Relaxed surfaces of Ni2Ge (Pnma)

Miller indices refer to the conventional cell with roughly a = 5.1 Å, b = 3.8 Å, c = 7.2 Å. A slab's termination, or an adsorbate's site, needn't be the most stable one. Unless it was free, the lattice is the bulk crystal's, which may come from another functional.

A (100) slab with O added as an adsorbate (Ge16Ni32O), relaxed in RPBE with the first 32 atoms held:
49
Lattice="-7.7336 0 0 -3.8668 -7.3375 0 0 0 23.9371" pbc="T T F"
Ni -6.767 -1.422 6.035
Ni -2.9 -1.422 6.035
Ge -8.7 -2.733 6.439
Ge -4.834 -2.733 6.439
Ge -10.634 -6.431 6.514
Ge -6.767 -6.431 6.514
Ni -6.767 -4.035 6.725
Ni -2.9 -4.035 6.725
Ni -4.834 -0.401 7.287
Ni -0.967 -0.401 7.287
Ni -8.7 -5.244 7.839
Ni -4.834 -5.244 7.839
Ni -6.767 -2.104 8.454
Ni -2.9 -2.104 8.454
Ni -10.634 -6.862 8.948
Ni -6.767 -6.862 8.948
Ge -6.767 -4.45 9.143
Ge -2.9 -4.45 9.143
Ge -4.834 -0.86 9.603
Ge -0.967 -0.86 9.603
Ni -8.7 -3.221 9.916
Ni -4.834 -3.221 9.916
Ni -8.7 -5.846 10.419
Ni -4.834 -5.846 10.419
Ni -6.767 -1.492 11.018
Ni -2.9 -1.492 11.018
Ni -6.767 -4.116 11.521
Ni -2.9 -4.116 11.521
Ge -10.634 -6.477 11.834
Ge -6.767 -6.477 11.834
Ge -8.7 -2.888 12.294
Ge -4.834 -2.888 12.294
Ni -4.833 -0.476 12.454
Ni -0.967 -0.479 12.524
Ni -8.7 -5.251 12.969
Ni -4.835 -5.227 13.026
Ni -6.761 -2.077 13.626
Ni -2.905 -2.077 13.627
Ni -10.696 -6.915 14.141
Ni -6.704 -6.916 14.14
Ni -8.699 -3.351 14.689
Ni -4.835 -3.288 14.733
Ge -6.755 -4.598 14.902
Ge -2.912 -4.594 14.898
Ge -4.83 -0.877 14.875
Ge -0.966 -1.041 14.983
Ni -8.702 -5.906 15.352
Ni -4.833 -5.847 15.573
O -0.952 -0.091 16.516

A (100) slab with O added as an adsorbate (Ge16Ni32O), relaxed in RPBE with the first 32 atoms held:
49
Lattice="-7.7336 0 0 -3.8668 -7.3375 0 0 0 23.9371" pbc="T T F"
Ni -6.767 -1.422 6.035
Ni -2.9 -1.422 6.035
Ge -8.7 -2.733 6.439
Ge -4.834 -2.733 6.439
Ge -10.634 -6.431 6.514
Ge -6.767 -6.431 6.514
Ni -6.767 -4.035 6.725
Ni -2.9 -4.035 6.725
Ni -4.834 -0.401 7.287
Ni -0.967 -0.401 7.287
Ni -8.7 -5.244 7.839
Ni -4.834 -5.244 7.839
Ni -6.767 -2.104 8.454
Ni -2.9 -2.104 8.454
Ni -10.634 -6.862 8.948
Ni -6.767 -6.862 8.948
Ge -6.767 -4.45 9.143
Ge -2.9 -4.45 9.143
Ge -4.834 -0.86 9.603
Ge -0.967 -0.86 9.603
Ni -8.7 -3.221 9.916
Ni -4.834 -3.221 9.916
Ni -8.7 -5.846 10.419
Ni -4.834 -5.846 10.419
Ni -6.767 -1.492 11.018
Ni -2.9 -1.492 11.018
Ni -6.767 -4.116 11.521
Ni -2.9 -4.116 11.521
Ge -10.634 -6.477 11.834
Ge -6.767 -6.477 11.834
Ge -8.7 -2.888 12.294
Ge -4.834 -2.888 12.294
Ni -4.833 -0.479 12.48
Ni -0.955 -0.478 12.48
Ni -8.69 -5.234 12.963
Ni -4.813 -5.198 13.04
Ni -2.94 -2.216 13.62
Ni -6.729 -2.063 13.593
Ni -6.761 -7.048 14.121
Ni -10.687 -6.858 14.167
Ge -6.824 -4.667 14.587
Ni -8.647 -3.243 14.722
Ni -4.953 -3.283 14.925
Ge -4.891 -0.903 14.92
Ge -0.979 -0.887 14.94
Ge -2.817 -4.558 14.954
Ni -8.662 -5.935 15.367
Ni -4.987 -5.903 15.497
O -4.096 -4.406 16.312

A (100) slab with O added as an adsorbate (Ge16Ni32O), relaxed in RPBE with the first 32 atoms held:
49
Lattice="-7.7336 0 0 -3.8668 -7.3375 0 0 0 23.9371" pbc="T T F"
Ni -6.767 -1.422 6.035
Ni -2.9 -1.422 6.035
Ge -8.7 -2.733 6.439
Ge -4.834 -2.733 6.439
Ge -10.634 -6.431 6.514
Ge -6.767 -6.431 6.514
Ni -6.767 -4.035 6.725
Ni -2.9 -4.035 6.725
Ni -4.834 -0.401 7.287
Ni -0.967 -0.401 7.287
Ni -8.7 -5.244 7.839
Ni -4.834 -5.244 7.839
Ni -6.767 -2.104 8.454
Ni -2.9 -2.104 8.454
Ni -10.634 -6.862 8.948
Ni -6.767 -6.862 8.948
Ge -6.767 -4.45 9.143
Ge -2.9 -4.45 9.143
Ge -4.834 -0.86 9.603
Ge -0.967 -0.86 9.603
Ni -8.7 -3.221 9.916
Ni -4.834 -3.221 9.916
Ni -8.7 -5.846 10.419
Ni -4.834 -5.846 10.419
Ni -6.767 -1.492 11.018
Ni -2.9 -1.492 11.018
Ni -6.767 -4.116 11.521
Ni -2.9 -4.116 11.521
Ge -10.634 -6.477 11.834
Ge -6.767 -6.477 11.834
Ge -8.7 -2.888 12.294
Ge -4.834 -2.888 12.294
Ni -4.811 -0.472 12.485
Ni -0.989 -0.472 12.485
Ni -8.727 -5.233 13.047
Ni -4.807 -5.233 13.047
Ni -2.9 -2.098 13.642
Ni -6.767 -1.998 13.566
Ni -10.634 -6.912 14.1
Ni -6.767 -6.898 14.203
Ge -2.9 -4.397 14.687
Ni -8.573 -3.278 14.712
Ni -4.96 -3.278 14.712
Ge -4.803 -0.893 14.911
Ge -0.998 -0.893 14.911
Ge -6.767 -4.731 15.091
Ni -8.825 -5.932 15.539
Ni -4.709 -5.932 15.539
O -10.634 -5.562 16.238
